Relaxed structures from a DFT study of the aqueous oxidation of the Si-Si bond of Si(SiH3)(CH3)(OH)-SiH3 (a cluster model of silicon with carbon) by HO2⁻; 3 further explicit waters, multistep oxidation

They can include metastable forms and fragments. Learned potentials proposed many of the starting structures.

The reactants' complex (1 C, 17 H, 6 O and 3 Si atoms, charge -1, singlet), relaxed in B3LYP-D4 in a continuum of water:
27
pbc="F F F"
C -0.899 1.518 1.944
Si 0.337 0.614 0.855
O -0.201 -0.837 0.352
Si 0.853 2.007 -0.986
Si 2.351 0.37 2.07
O -2.677 -1.049 -0.314
O -2.877 0.172 -1.062
O 0.49 -1.668 -2.04
O 0.661 -3.012 1.597
O -1.546 -0.443 -3.333
H -0.494 2.49 2.271
H -1.839 1.702 1.399
H -1.132 0.922 2.843
H -1.703 -0.966 -0.012
H 1.876 1.392 -1.882
H -0.337 2.304 -1.834
H 1.406 3.322 -0.546
H 2.952 1.69 2.425
H 3.383 -0.376 1.293
H 2.159 -0.371 3.352
H -2.445 -0.035 -1.936
H 0.28 -1.35 -1.105
H 1.367 -1.312 -2.242
H 0.32 -2.181 1.153
H 0.48 -2.88 2.538
H -0.764 -0.912 -2.935
H -2 -1.113 -3.865

The products' complex (1 C, 17 H, 6 O and 3 Si atoms, charge -1, singlet), relaxed in B3LYP-D4 in a continuum of water:
27
pbc="F F F"
C 0.52 0.613 2.794
Si -0.306 0.443 1.132
O -0.208 1.954 0.413
Si -2.617 0.012 1.359
Si -0.199 2.621 -1.087
O 1.629 -0.49 -3.366
O 0.361 -0.677 0.189
O -0.786 -1.227 -2.123
O 0.508 -3.18 1.062
O 2.762 -0.247 -0.802
H 0.447 -0.331 3.359
H 0.051 1.41 3.394
H 1.589 0.856 2.668
H 2.133 -0.39 -2.527
H -3.322 1.006 2.221
H -3.3 0.04 0.032
H -2.887 -1.332 1.949
H -1.22 1.983 -1.957
H 1.132 2.472 -1.724
H -0.51 4.065 -0.953
H -0.387 -1.01 -1.224
H 0.735 -0.75 -3.051
H -1.469 -0.554 -2.26
H -0.267 -3.626 0.691
H 0.435 -2.235 0.737
H 3.312 -1.003 -0.551
H 1.865 -0.422 -0.378

An intermediate (1 C, 17 H, 6 O and 3 Si atoms, charge -1, singlet), relaxed in B3LYP-D4 in a continuum of water:
27
pbc="F F F"
C -0.23 2.806 0.34
Si -0.326 0.923 0.363
O 0.999 0.17 1.178
Si -1.543 0.701 2.506
Si -2.225 0.007 -0.765
O 0.488 0.581 -1.262
O 1.931 0.937 -1.279
O 3.037 -1.369 -2.338
O 0.673 -2.56 1.216
O 0.546 -2.19 -1.567
H -1.247 3.233 0.364
H 0.282 3.192 -0.556
H 0.302 3.178 1.231
H 1.795 0.205 0.615
H -2.957 1.208 2.535
H -1.668 -0.71 3.006
H -0.888 1.424 3.651
H -3.385 0.907 -0.479
H -2.239 -0.216 -2.244
H -2.591 -1.309 -0.157
H 2.339 0.146 -1.716
H 2.204 -1.86 -2.129
H 3.105 -1.385 -3.304
H -0.187 -2.757 1.616
H 0.778 -1.581 1.309
H 0.434 -1.212 -1.509
H 0.573 -2.469 -0.623
